Relaxed structures: R-3m NaScO2(0001) on P42/mnm TiO2(101)

6 cells of NaScO2(0001) on 2 of TiO2(101), with [1-100] along [10-1]; the film is strained by −0.1% and −3.1% in the plane and +0.8% along its normal. The learned potential PET-MAD placed the film on the substrate, for up to three pairs of terminations. DFT then relaxed up to 6 Å on each side of the interface, with the rest of the substrate held and the rest of the film rigid, and the same atoms of each slab alone.

The interface (24 Na, 112 O, 24 Sc and 32 Ti atoms), relaxed in r2SCAN+rVV10:
192
Lattice="0 5.4581 0 -9.175 0 0 0 0 56" pbc="T T F"
O -8.214 1.795 6.931
O -3.626 1.795 6.931
O -7.845 4.523 6.932
O -3.257 4.523 6.932
Ti -8.947 0.342 7.736
Ti -4.359 0.342 7.736
Ti -7.109 3.07 7.736
Ti -2.522 3.07 7.736
O -5.978 1.435 8.376
O -1.391 1.435 8.376
O -5.492 4.165 8.377
O -0.904 4.165 8.377
O -8.252 0.213 9.408
O -3.664 0.213 9.408
O -7.805 2.943 9.409
O -3.218 2.943 9.409
Ti -6.774 1.361 10.088
Ti -2.187 1.361 10.088
Ti -4.694 4.089 10.086
Ti -0.107 4.089 10.086
O -5.501 2.569 10.877
O -0.913 2.569 10.877
O -5.969 5.298 10.877
O -1.381 5.298 10.877
O -7.771 1.347 11.846
O -3.183 1.347 11.846
O -8.284 4.076 11.848
O -3.697 4.076 11.848
Ti -4.588 2.554 12.614
Ti 0 2.554 12.614
Ti -6.881 5.283 12.614
Ti -2.294 5.283 12.614
O -5.485 0.998 13.37
O -0.898 0.998 13.37
O -5.983 3.727 13.37
O -1.396 3.727 13.37
O -8.277 2.507 14.343
O -3.689 2.507 14.343
O -7.779 5.237 14.343
O -3.192 5.237 14.343
Ti -4.588 0.952 15.1
Ti 0 0.952 15.1
Ti -6.881 3.681 15.1
Ti -2.294 3.681 15.1
O -5.983 2.125 15.856
O -1.396 2.125 15.856
O -5.485 4.854 15.856
O -0.898 4.854 15.856
O -8.277 0.905 16.829
O -3.689 0.905 16.829
O -7.779 3.634 16.829
O -3.192 3.634 16.829
Ti -6.881 2.078 17.585
Ti -2.294 2.078 17.585
Ti -4.588 4.807 17.585
Ti 0 4.807 17.585
O -5.983 0.522 18.342
O -1.396 0.522 18.342
O -5.485 3.251 18.342
O -0.898 3.251 18.342
O -7.779 2.032 19.315
O -3.192 2.032 19.315
O -8.277 4.761 19.315
O -3.689 4.761 19.315
Ti -6.881 0.476 20.071
Ti -2.294 0.476 20.071
Ti -4.588 3.205 20.071
Ti 0 3.205 20.071
O -1.402 4.389 20.85
O -5.475 1.665 20.863
O -0.889 1.669 20.858
O -5.991 4.385 20.859
O -7.787 0.44 21.812
O -3.199 0.441 21.819
O -8.256 3.179 21.813
O -3.663 3.174 21.804
Ti -9.066 1.662 22.595
Ti -4.484 1.666 22.581
Ti -6.964 4.364 22.574
Ti -2.368 4.364 22.568
O -5.52 0.082 23.258
O -0.916 0.065 23.255
O -5.937 2.805 23.32
O -1.357 2.796 23.325
O -8.245 1.565 24.314
O -3.679 1.572 24.336
O -7.791 4.301 24.34
O -3.216 4.316 24.301
Ti -0.173 5.348 24.886
Ti -4.763 5.358 24.877
Ti -6.619 2.647 25.012
Ti -2.066 2.654 25.004
O -5.888 1.191 25.822
O -1.264 1.231 25.773
O -5.551 3.974 25.788
O -1.022 4.009 25.791
Na -1.702 0.181 27.835
Na -7.757 0.268 27.904
Na -4.874 0.274 27.923
O -3.264 4.766 29.232
O -0.171 4.769 29.248
O -7.823 1.948 29.345
O -1.725 1.935 29.323
O -6.316 4.77 29.302
O -4.793 1.946 29.366
Sc -7.839 3.775 30.324
Sc -4.781 3.772 30.319
Sc -1.721 3.768 30.283
Sc -3.249 1.075 30.431
Sc -0.195 1.076 30.429
Sc -6.31 1.081 30.492
O -1.722 0.124 31.519
O -6.311 2.911 31.523
O -3.24 2.908 31.489
O -0.203 2.905 31.488
O -7.85 0.136 31.554
O -4.769 0.131 31.551
Na -7.848 1.987 33.11
Na -4.772 1.988 33.109
Na -1.722 1.984 33.095
Na -6.31 4.686 33.098
Na -3.245 4.685 33.083
Na -0.2 4.686 33.084
O -6.31 1.063 34.684
O -3.252 1.063 34.684
O -0.194 1.063 34.684
O -7.839 3.792 34.684
O -4.781 3.792 34.684
O -1.723 3.792 34.684
Sc -7.839 0.15 35.81
Sc -4.781 0.15 35.81
Sc -1.723 0.15 35.81
Sc -6.31 2.879 35.81
Sc -3.252 2.879 35.81
Sc -0.194 2.879 35.81
O -7.839 1.966 36.936
O -4.781 1.966 36.936
O -1.723 1.966 36.936
O -6.31 4.695 36.936
O -3.252 4.695 36.936
O -0.194 4.695 36.936
Na -6.31 1.06 38.508
Na -3.252 1.06 38.508
Na -0.194 1.06 38.508
Na -7.839 3.789 38.508
Na -4.781 3.789 38.508
Na -1.723 3.789 38.508
O -7.839 0.154 40.079
O -4.781 0.154 40.079
O -1.723 0.154 40.079
O -6.31 2.883 40.079
O -3.252 2.883 40.079
O -0.194 2.883 40.079
Sc -7.839 1.969 41.205
Sc -4.781 1.969 41.205
Sc -1.723 1.969 41.205
Sc -6.31 4.699 41.205
Sc -3.252 4.699 41.205
Sc -0.194 4.699 41.205
O -6.31 1.056 42.331
O -3.252 1.056 42.331
O -0.194 1.056 42.331
O -7.839 3.785 42.331
O -4.781 3.785 42.331
O -1.723 3.785 42.331
Na -7.839 0.161 43.922
Na -4.781 0.161 43.922
Na -1.722 0.161 43.922
Na -6.31 2.869 43.904
Na -3.252 2.869 43.904
Na -0.194 2.869 43.904
O -6.31 4.718 45.448
O -3.252 4.718 45.448
O -0.193 4.718 45.448
O -7.838 1.946 45.476
O -4.779 1.946 45.476
O -1.721 1.946 45.476
Sc -7.839 3.767 46.522
Sc -4.781 3.767 46.522
Sc -1.722 3.767 46.522
Sc -6.31 1.079 46.66
Sc -3.252 1.079 46.66
Sc -0.193 1.079 46.66
O -6.309 2.901 47.638
O -3.251 2.901 47.638
O -0.193 2.901 47.638
O -7.837 0.09 47.725
O -4.778 0.09 47.725
O -1.72 0.09 47.725
Na -6.305 4.604 49.043
Na -3.247 4.604 49.043
Na -0.189 4.604 49.043

The strained slab of R-3m NaScO2(0001) alone (24 Na, 48 O and 24 Sc atoms), relaxed in r2SCAN+rVV10:
96
Lattice="0 5.4581 0 -9.175 0 0 0 0 34.56" pbc="T T F"
Na -7.846 0.239 6.753
Na -4.788 0.239 6.753
Na -1.73 0.239 6.753
O -6.317 4.753 8.017
O -3.259 4.753 8.017
O -0.201 4.753 8.017
O -7.846 1.939 8.113
O -4.788 1.939 8.114
O -1.73 1.939 8.113
Sc -7.846 3.759 9.098
Sc -4.788 3.759 9.098
Sc -1.73 3.759 9.098
Sc -6.317 1.075 9.245
Sc -3.259 1.075 9.245
Sc -0.201 1.075 9.245
O -7.846 0.121 10.31
O -4.788 0.121 10.31
O -1.73 0.121 10.31
O -6.317 2.9 10.277
O -3.259 2.9 10.277
O -0.201 2.9 10.277
Na -7.847 1.98 11.886
Na -4.788 1.98 11.886
Na -1.73 1.98 11.886
Na -6.317 4.682 11.864
Na -3.259 4.682 11.864
Na -0.201 4.682 11.864
O -6.318 1.058 13.458
O -3.26 1.058 13.458
O -0.201 1.058 13.458
O -7.847 3.788 13.458
O -4.789 3.788 13.458
O -1.73 3.788 13.458
Sc -7.847 0.145 14.584
Sc -4.789 0.145 14.584
Sc -1.73 0.145 14.584
Sc -6.318 2.874 14.584
Sc -3.26 2.874 14.584
Sc -0.201 2.874 14.584
O -7.847 1.961 15.71
O -4.789 1.961 15.71
O -1.73 1.961 15.71
O -6.318 4.69 15.71
O -3.26 4.69 15.71
O -0.201 4.69 15.71
Na -6.318 1.055 17.281
Na -3.259 1.055 17.281
Na -0.201 1.055 17.281
Na -7.847 3.784 17.281
Na -4.789 3.784 17.281
Na -1.73 3.784 17.281
O -7.847 0.149 18.853
O -4.789 0.149 18.853
O -1.73 0.149 18.853
O -6.318 2.878 18.853
O -3.26 2.878 18.853
O -0.201 2.878 18.853
Sc -7.847 1.965 19.979
Sc -4.789 1.965 19.979
Sc -1.73 1.965 19.979
Sc -6.318 4.694 19.979
Sc -3.26 4.694 19.979
Sc -0.201 4.694 19.979
O -6.318 1.051 21.105
O -3.26 1.051 21.105
O -0.201 1.051 21.105
O -7.847 3.78 21.105
O -4.789 3.78 21.105
O -1.73 3.78 21.105
Na -7.847 0.156 22.696
Na -4.788 0.156 22.696
Na -1.73 0.156 22.696
Na -6.318 2.864 22.678
Na -3.26 2.864 22.678
Na -0.201 2.864 22.678
O -7.845 1.941 24.25
O -4.787 1.941 24.25
O -1.729 1.941 24.25
O -6.318 4.713 24.222
O -3.259 4.713 24.222
O -0.201 4.713 24.222
Sc -7.846 3.762 25.296
Sc -4.788 3.762 25.296
Sc -1.73 3.762 25.296
Sc -6.317 1.074 25.434
Sc -3.259 1.074 25.434
Sc -0.201 1.074 25.434
O -6.317 2.896 26.412
O -3.258 2.896 26.412
O -0.2 2.896 26.412
O -7.844 0.085 26.499
O -4.786 0.085 26.499
O -1.728 0.085 26.499
Na -6.313 4.599 27.816
Na -3.255 4.599 27.816
Na -0.196 4.599 27.816
